Relaxed surfaces of ScGeAl2 (P4/mmm)

Miller indices refer to the conventional cell with roughly a = 4.0 Å, c = 4.3 Å. A slab's termination, or an adsorbate's site, needn't be the most stable one. Unless it was free, the lattice is the bulk crystal's, which may come from another functional.

A (111) slab (14 Al, 7 Ge and 7 Sc atoms), relaxed in r2SCAN+rVV10:
28
Lattice="5.6279 0 0 2.814 5.168 0 0 0 29.0615" pbc="T T F"
Al 4.215 2.77 7.314
Al 7.041 2.77 7.314
Ge 2.814 0.288 7.444
Sc 5.628 0.18 7.588
Al 1.431 1.204 9.813
Al 4.197 1.204 9.813
Ge 2.814 3.757 9.848
Sc 5.628 3.761 9.891
Sc 2.814 2.145 12.184
Ge 5.628 2.164 12.196
Al 4.222 4.735 12.193
Al 7.033 4.735 12.193
Ge 2.814 0.571 14.531
Sc 5.628 0.571 14.531
Al 4.221 3.155 14.531
Al 7.035 3.155 14.531
Al 1.409 1.576 16.869
Al 4.219 1.576 16.869
Ge 2.814 4.147 16.865
Sc 5.628 4.166 16.878
Sc 2.814 2.55 19.17
Ge 5.628 2.553 19.214
Al 4.244 5.107 19.248
Al 7.011 5.107 19.248
Sc 5.628 0.963 21.473
Ge 2.814 0.855 21.617
Al 4.227 3.541 21.747
Al 7.029 3.541 21.747

A (212) slab (32 Al, 16 Ge and 16 Sc atoms), relaxed in r2SCAN+rVV10:
64
Lattice="5.8844 0 0 0.5018 16.9636 0 0 0 25.9034" pbc="T T F"
Al 2.108 15.855 7.618
Ge 5.388 15.834 7.652
Al 0.349 1.201 8.036
Al 3.576 9.665 8.097
Sc 3.286 1.086 8.3
Sc 0.632 9.611 8.252
Al 4.917 3.478 8.722
Ge 2.05 3.489 8.83
Al 2.208 11.948 8.781
Ge 5.214 11.937 8.87
Al 0.831 14.244 9.34
Al 3.567 5.751 9.361
Sc 3.762 14.317 9.533
Sc 0.611 5.736 9.617
Al 2.243 8.11 10.051
Ge 5.127 8.145 10.11
Al 5.477 16.657 10.186
Ge 2.403 16.676 10.284
Al 3.533 2.087 10.92
Al 0.798 10.548 10.897
Sc 0.583 2.074 11.011
Sc 3.732 10.503 10.995
Al 5.323 12.905 11.54
Al 2.197 4.424 11.593
Ge 5.075 4.42 11.61
Ge 2.403 12.895 11.572
Al 0.785 6.787 12.219
Sc 3.729 6.8 12.244
Al 3.983 15.264 12.243
Sc 1.04 15.239 12.282
Ge 2.315 9.129 12.916
Al 5.298 9.144 12.93
Al 2.092 0.67 12.974
Ge 5.075 0.684 12.988
Sc 0.967 11.538 13.622
Al 0.721 3.026 13.684
Sc 3.661 3.013 13.66
Al 3.909 11.513 13.66
Ge 2.315 5.393 14.293
Al 5.193 5.389 14.31
Ge 5.489 13.882 14.331
Al 2.569 13.872 14.363
Sc 0.923 7.74 14.893
Sc 4.159 16.275 14.908
Al 3.857 7.726 14.984
Al 1.209 16.23 15.006
Ge 5.488 10.101 15.62
Al 2.415 10.12 15.717
Ge 2.263 1.669 15.794
Al 5.147 1.703 15.853
Sc 0.894 4.078 16.286
Sc 4.13 12.46 16.371
Al 3.823 4.062 16.542
Al 1.177 12.533 16.563
Ge 2.678 14.84 17.034
Ge 5.34 6.324 17.073
Al 5.684 14.829 17.122
Al 2.473 6.335 17.182
Sc 4.104 8.728 17.603
Sc 0.874 0.202 17.651
Al 3.814 0.149 17.807
Al 1.157 8.612 17.868
Ge 2.504 10.943 18.252
Al 5.784 10.922 18.285

A (212) slab (16 Al, 8 Ge and 8 Sc atoms), relaxed in r2SCAN+rVV10 with the first 12 atoms held:
32
Lattice="5.8844 0 0 -2.6913 8.4818 0 0 0 25.2157" pbc="T T F"
Sc 0.502 2.026 10.889
Al 3.444 2.026 10.889
Ge -0.844 4.4 11.576
Al 2.098 4.4 11.576
Al 0.753 6.774 12.264
Sc 3.695 6.774 12.264
Al 2.098 0.666 12.952
Ge 5.041 0.666 12.952
Al 0.753 3.04 13.639
Sc 3.695 3.04 13.639
Al -0.593 5.413 14.327
Ge 2.349 5.413 14.327
Al -1.158 7.282 7.634
Ge 2.115 7.264 7.626
Al 0.257 1.118 7.966
Sc 3.204 1.009 8.26
Al -1.071 3.406 8.667
Ge 2.025 3.434 8.844
Al 3.464 5.69 9.363
Sc 0.511 5.748 9.531
Al 2.221 8.119 10.15
Ge -0.795 8.157 10.288
Sc 0.967 7.794 14.91
Al -1.987 7.745 14.983
Ge 2.322 1.669 15.793
Al 5.175 1.687 15.817
Sc 0.927 4.034 16.281
Al 3.855 4.036 16.524
Ge -0.483 6.338 17.045
Al 2.51 6.307 17.135
Sc 0.899 0.188 17.622
Al 3.845 0.114 17.794

A (101) slab (20 Al, 10 Ge and 10 Sc atoms), relaxed in r2SCAN+rVV10:
40
Lattice="5.8844 0 0 0 7.9591 0 0 0 29.5575" pbc="T T F"
Al 1.64 5.969 7.684
Ge 4.927 5.969 7.742
Al 0.393 0.068 8.791
Al 0.393 3.912 8.791
Sc 3.312 4.068 9.037
Sc 3.312 7.87 9.037
Al 4.921 1.99 10.249
Ge 2.024 1.99 10.347
Al 5.03 5.969 10.41
Ge 1.893 5.969 10.486
Sc 0.578 0.059 11.885
Sc 0.578 3.921 11.885
Al 3.538 3.987 11.863
Al 3.538 7.952 11.863
Al 2.155 1.99 13.34
Ge 5.082 1.99 13.346
Al 2.119 5.969 13.319
Ge 5.119 5.969 13.344
Al 0.753 0 14.779
Sc 3.695 0 14.779
Al 0.753 3.98 14.779
Sc 3.695 3.98 14.779
Ge 2.271 1.99 16.213
Al 5.271 1.99 16.239
Ge 2.308 5.969 16.211
Al 5.234 5.969 16.218
Al 3.852 0.007 17.694
Sc 0.928 4.038 17.673
Al 3.852 3.972 17.694
Sc 0.928 7.9 17.673
Al 2.36 1.99 19.148
Ge 5.497 1.99 19.071
Ge 5.366 5.969 19.21
Al 2.469 5.969 19.308
Sc 4.078 0.089 20.52
Sc 4.078 3.891 20.52
Al 1.113 4.047 20.767
Al 1.113 7.892 20.767
Ge 2.463 1.99 21.815
Al 5.75 1.99 21.873

A (113) slab (18 Al, 9 Ge and 9 Sc atoms), relaxed in r2SCAN+rVV10:
36
Lattice="5.6279 0 0 2.814 9.4898 0 0 0 25.1829" pbc="T T F"
Al 4.211 9.39 7.475
Al 7.049 9.391 7.479
Sc 2.816 4.522 7.715
Ge 5.629 4.877 7.716
Ge 2.814 1.911 8.501
Al 4.207 6.922 8.632
Al 7.051 6.919 8.637
Sc 5.629 2.174 8.801
Al 1.407 4.332 10.106
Al 4.225 4.333 10.107
Sc 5.63 9.019 10.118
Ge 2.815 9.143 10.131
Al 1.43 1.783 11.301
Al 4.2 1.782 11.301
Sc 2.815 6.528 11.338
Ge 5.629 6.499 11.353
Ge 2.814 3.96 12.591
Sc 5.628 3.96 12.591
Al 4.221 8.705 12.591
Al 7.035 8.705 12.591
Sc 2.813 1.392 13.845
Ge 5.627 1.421 13.83
Al 4.198 6.137 13.882
Al 7.056 6.138 13.882
Al 1.402 3.587 15.076
Al 4.221 3.588 15.077
Ge 5.627 8.266 15.052
Sc 2.812 8.391 15.064
Sc 5.627 5.746 16.382
Al 4.205 1.001 16.546
Al 1.421 0.998 16.551
Ge 2.814 6.009 16.682
Ge 5.627 3.043 17.467
Sc 2.812 3.398 17.468
Al 4.231 8.02 17.708
Al 7.02 8.019 17.704

A (311) slab (18 Al, 9 Ge and 9 Sc atoms), relaxed in r2SCAN+rVV10:
36
Lattice="5.8844 0 0 2.1895 9.653 0 0 0 24.5684" pbc="T T F"
Al 3.014 0.144 7.506
Al 6.918 4.617 7.541
Ge 4.268 4.723 7.474
Sc 2.231 9.553 7.613
Al 2.572 6.731 8.334
Al 4.389 2.274 8.405
Ge 1.383 2.146 8.513
Sc 5.491 7.015 8.582
Al 5.614 4.337 9.912
Al 3.823 9.03 9.876
Ge 6.712 9.134 9.896
Sc 2.706 4.226 9.955
Al 2.973 1.599 11.028
Ge 4.094 6.43 11.048
Al 7.051 6.483 10.998
Sc 5.918 1.603 11.083
Ge 1.346 3.796 12.284
Al 4.288 3.796 12.284
Al 2.44 8.623 12.284
Sc 5.383 8.623 12.284
Ge 4.482 1.163 13.521
Sc 2.658 5.99 13.486
Al 5.603 5.994 13.54
Al 1.525 1.11 13.57
Sc 5.87 3.367 14.613
Al 2.962 3.256 14.656
Ge 4.053 8.111 14.673
Al 6.943 8.215 14.692
Sc 3.085 0.577 15.987
Ge 1.308 5.447 16.055
Al 6.003 0.862 16.235
Al 4.186 5.319 16.164
Al 1.658 2.976 17.027
Sc 2.649 7.693 16.956
Ge 4.308 2.869 17.094
Al 5.562 7.449 17.062

A (211) slab (28 Al, 14 Ge and 14 Sc atoms), relaxed in r2SCAN+rVV10:
56
Lattice="5.8844 0 0 -1.0037 14.172 0 0 0 26.4245" pbc="T T F"
Ge 3.781 13.971 7.531
Al 0.672 13.97 7.596
Al 3.136 2.066 8.101
Al 2.526 9.456 8.311
Sc 0.147 2.149 8.382
Sc -0.44 9.279 8.428
Al 4.29 4.423 8.944
Al 3.887 11.709 8.851
Ge 1.514 4.462 9.037
Ge 0.908 11.629 8.999
Al -0.186 6.678 9.703
Sc 2.757 6.854 9.838
Al -0.704 13.939 9.993
Sc 2.269 13.909 10.085
Al 1.733 2.145 10.713
Ge 4.56 2.136 10.761
Al 1.13 9.12 10.761
Ge 4.038 9.188 10.753
Al 2.979 4.474 11.512
Al 2.473 11.482 11.531
Sc 0.033 4.415 11.591
Sc -0.48 11.505 11.596
Ge 1.398 6.764 12.348
Al 4.33 6.807 12.313
Ge 0.9 13.813 12.453
Al 3.795 13.837 12.452
Al 0.251 2.044 13.212
Sc 3.193 2.044 13.212
Al -0.251 9.13 13.212
Sc 2.691 9.13 13.212
Al 1.587 4.424 13.972
Ge 4.482 4.447 13.971
Al 1.053 11.454 14.112
Ge 3.985 11.497 14.076
Sc -0.021 6.756 14.828
Sc -0.535 13.846 14.834
Al 2.91 6.779 14.894
Al 2.404 13.787 14.912
Al 4.653 1.944 15.712
Ge 1.826 1.953 15.664
Ge 1.345 9.073 15.671
Al 4.253 9.141 15.664
Sc 3.113 4.352 16.34
Al 0.202 4.322 16.432
Sc 2.625 11.407 16.586
Al -0.316 11.583 16.721
Ge 4.474 6.632 17.425
Ge 3.868 13.799 17.387
Al 1.093 13.837 17.481
Al 1.496 6.551 17.574
Sc 0.355 1.939 18.043
Sc -0.062 8.982 17.997
Al 2.857 8.805 18.113
Al 3.25 2.022 18.323
Al 4.71 4.291 18.828
Ge 1.601 4.29 18.894

A (301) slab (36 Al, 18 Ge and 18 Sc atoms), relaxed in r2SCAN+rVV10:
72
Lattice="7.9591 0 0 0 13.5995 0 0 0 26.3161" pbc="T T F"
Ge 1.99 9.3 7.584
Al 1.99 2.078 7.675
Sc 0.132 4.235 8.179
Sc 3.848 4.235 8.179
Al 0.219 11.177 8.157
Al 3.761 11.177 8.157
Al 1.99 6.454 8.503
Ge 5.969 13.107 8.619
Al 5.969 6.221 8.709
Ge 1.99 13.122 8.677
Al 4.178 1.44 9.109
Al 7.76 1.44 9.109
Sc 4.031 8.41 9.367
Sc 7.908 8.41 9.367
Al 5.969 10.571 9.707
Ge 5.969 3.573 9.839
Ge 1.99 3.711 10.076
Al 1.99 10.406 10.133
Al 0.034 5.733 10.594
Al 3.945 5.733 10.594
Sc 3.997 12.517 10.729
Sc 7.942 12.517 10.729
Al 1.99 0.996 11.056
Al 5.969 0.919 11.244
Ge 5.969 7.738 11.228
Ge 1.99 7.798 11.242
Sc 4.006 2.988 11.86
Sc 7.932 2.988 11.86
Al 4.054 9.825 11.884
Al 7.885 9.825 11.884
Al 1.99 5.069 12.518
Al 5.969 5.064 12.527
Ge 1.99 11.848 12.559
Ge 5.969 11.845 12.564
Al 0 0.326 13.158
Al 3.98 0.326 13.158
Sc 0 7.125 13.158
Sc 3.98 7.125 13.158
Ge 1.99 2.406 13.752
Ge 5.969 2.403 13.757
Al 1.99 9.186 13.789
Al 5.969 9.182 13.798
Al 0.074 4.426 14.432
Al 3.905 4.426 14.432
Sc 0.027 11.263 14.456
Sc 3.953 11.263 14.456
Ge 1.99 6.513 15.088
Ge 5.969 6.453 15.074
Al 1.99 13.331 15.072
Al 5.969 13.255 15.26
Sc 0.017 1.734 15.587
Sc 3.962 1.734 15.587
Al 4.014 8.517 15.722
Al 7.925 8.517 15.722
Al 5.969 3.845 16.183
Ge 5.969 10.54 16.24
Ge 1.99 10.678 16.477
Al 1.99 3.679 16.609
Sc 0.051 5.84 16.949
Sc 3.928 5.84 16.949
Al 0.199 12.81 17.207
Al 3.781 12.81 17.207
Ge 5.969 1.129 17.639
Al 1.99 8.03 17.607
Ge 1.99 1.144 17.697
Al 5.969 7.797 17.813
Sc 4.112 10.016 18.137
Sc 7.827 10.016 18.137
Al 4.198 3.074 18.159
Al 7.74 3.074 18.159
Al 5.969 12.173 18.641
Ge 5.969 4.951 18.732

A (211) slab (14 Al, 7 Ge and 7 Sc atoms), relaxed in r2SCAN+rVV10 with the first 12 atoms held:
28
Lattice="5.8844 0 0 -0.5018 7.086 0 0 0 25.6013" pbc="T T F"
Al 1.597 2.14 10.743
Ge 4.539 2.14 10.743
Sc 0 4.47 11.566
Al 2.942 4.47 11.566
Ge 1.346 6.8 12.389
Al 4.288 6.8 12.389
Al 0.251 2.044 13.212
Sc 3.193 2.044 13.212
Al 1.597 4.375 14.035
Ge 4.539 4.375 14.035
Sc 0 6.705 14.859
Al 2.942 6.705 14.859
Ge 4.264 6.961 7.487
Al 1.104 7.031 7.567
Al 3.029 2.238 8.166
Sc 0.059 2.259 8.364
Al 4.284 4.639 8.775
Ge 1.339 4.647 8.932
Al -0.253 6.875 9.926
Sc 2.722 6.862 10.012
Ge 1.885 1.92 15.68
Al 4.741 1.966 15.677
Sc 3.162 4.29 16.499
Al 0.231 4.374 16.615
Ge 4.369 6.692 17.352
Al 1.57 6.612 17.451
Sc 0.445 1.868 17.994
Al 3.356 1.768 18.144
